Relaxed structures: I222 Ag2BaSnS4(001) on Fm-3m RbBr(100)

1 cell of Ag2BaSnS4(001) on 2 of RbBr(100), with [010] along [001]; the film is strained by +0.2% and −4.1% in the plane and +2.5% along its normal. The learned potential PET-MAD placed the film on the substrate, for up to three pairs of terminations. DFT then relaxed up to 6 Å on each side of the interface, with the rest of the substrate held and the rest of the film rigid, and the same atoms of each slab alone.

The interface (12 Ag, 6 Ba, 12 Br, 12 Rb, 24 S and 6 Sn atoms), relaxed in r2SCAN+rVV10:
72
Lattice="4.8483 4.8483 0 -4.8483 4.8483 0 0 0 57.6" pbc="T T F"
Rb -2.424 2.425 6.915
Rb 2.424 2.424 6.915
Br -0.001 4.847 6.914
Br 4.847 4.847 6.914
Br 2.419 2.424 10.337
Rb -4.837 4.857 10.329
Rb 0.011 4.857 10.329
Br 2.419 7.272 10.337
Br 0 0 13.769
Rb -2.424 2.424 13.769
Rb 2.424 2.424 13.769
Br 0 4.848 13.769
Rb 0 0 17.197
Br -2.424 2.424 17.197
Br 2.424 2.424 17.197
Rb 0 4.848 17.197
Br -4.788 4.811 20.587
Br -0.016 4.876 20.585
Rb -2.367 2.376 20.686
Rb 2.415 2.457 20.695
Rb -4.668 4.734 23.973
Rb -0.065 4.952 23.972
Br -2.244 2.288 24.14
Br 2.35 2.545 24.203
Ag 2.509 4.692 27.037
S 0.159 5.085 27.194
S 0.02 9.204 27.194
Sn 0.093 7.144 28.413
Ba 0.088 2.294 28.673
S -1.828 7.109 29.872
S 2.01 7.176 29.874
Ag 2.518 4.716 30.222
Ag -2.333 4.718 30.977
S 0.07 0.343 31.315
S 0.116 4.254 31.312
Sn 0.095 2.3 32.685
Ba 0.096 7.146 32.682
S -1.852 2.301 34.074
S 2.044 2.291 34.074
Ag -2.328 4.721 34.238
Ag 2.523 4.72 35.268
S 0.102 5.205 35.436
S 0.098 9.09 35.433
Ba 0.096 2.297 36.825
Sn 0.095 7.149 36.829
S -1.852 7.149 38.218
S 2.044 7.14 38.219
Ag 2.521 4.721 38.382
Ag -2.325 4.72 39.413
S 0.102 0.356 39.58
S 0.098 4.241 39.577
Sn 0.095 2.3 40.973
Ba 0.096 7.146 40.97
S -1.852 2.301 42.362
S 2.044 2.291 42.363
Ag -2.328 4.721 42.526
Ag 2.523 4.72 43.557
S 0.102 5.205 43.724
S 0.098 9.09 43.721
Ba 0.096 2.297 45.114
Sn 0.095 7.149 45.117
S -1.864 7.12 46.477
S 2.056 7.169 46.477
Ag 2.512 4.72 46.869
Ag -2.332 4.721 47.54
S 0.056 0.391 47.932
S 0.134 4.212 47.929
Ba 0.098 7.145 49.101
Sn 0.093 2.3 49.422
Ag -2.329 4.723 50.595
S 2.134 2.214 50.682
S -1.942 2.389 50.686

The strained slab of I222 Ag2BaSnS4(001) alone (12 Ag, 6 Ba, 24 S and 6 Sn atoms), relaxed in r2SCAN+rVV10:
48
Lattice="4.8483 4.8483 0 -4.8483 4.8483 0 0 0 38.4" pbc="T T F"
S 0.174 5.106 7.415
S 0.002 9.182 7.415
Ag 2.512 4.72 7.505
Sn 0.089 7.143 8.675
Ba 0.095 2.292 8.995
S -1.817 7.105 10.17
S 2.004 7.184 10.163
Ag 2.52 4.722 10.566
Ag -2.33 4.719 11.232
S 0.07 0.339 11.626
S 0.121 4.258 11.621
Sn 0.095 2.3 12.985
Ba 0.096 7.146 12.981
S -1.852 2.301 14.374
S 2.044 2.291 14.374
Ag -2.328 4.721 14.538
Ag 2.523 4.72 15.568
S 0.102 5.205 15.736
S 0.098 9.09 15.733
Ba 0.096 2.297 17.125
Sn 0.095 7.149 17.129
S -1.852 7.149 18.518
S 2.044 7.14 18.518
Ag 2.521 4.721 18.682
Ag -2.325 4.72 19.712
S 0.102 0.356 19.88
S 0.098 4.241 19.877
Sn 0.095 2.3 21.273
Ba 0.096 7.146 21.27
S -1.852 2.301 22.662
S 2.044 2.291 22.662
Ag -2.328 4.721 22.826
Ag 2.523 4.72 23.856
S 0.102 5.205 24.024
S 0.098 9.09 24.021
Ba 0.096 2.297 25.414
Sn 0.095 7.149 25.417
S -1.864 7.12 26.777
S 2.056 7.169 26.777
Ag 2.512 4.72 27.169
Ag -2.332 4.721 27.84
S 0.056 0.391 28.232
S 0.134 4.212 28.229
Ba 0.098 7.145 29.401
Sn 0.093 2.3 29.722
Ag -2.329 4.723 30.895
S 2.134 2.214 30.982
S -1.942 2.389 30.985
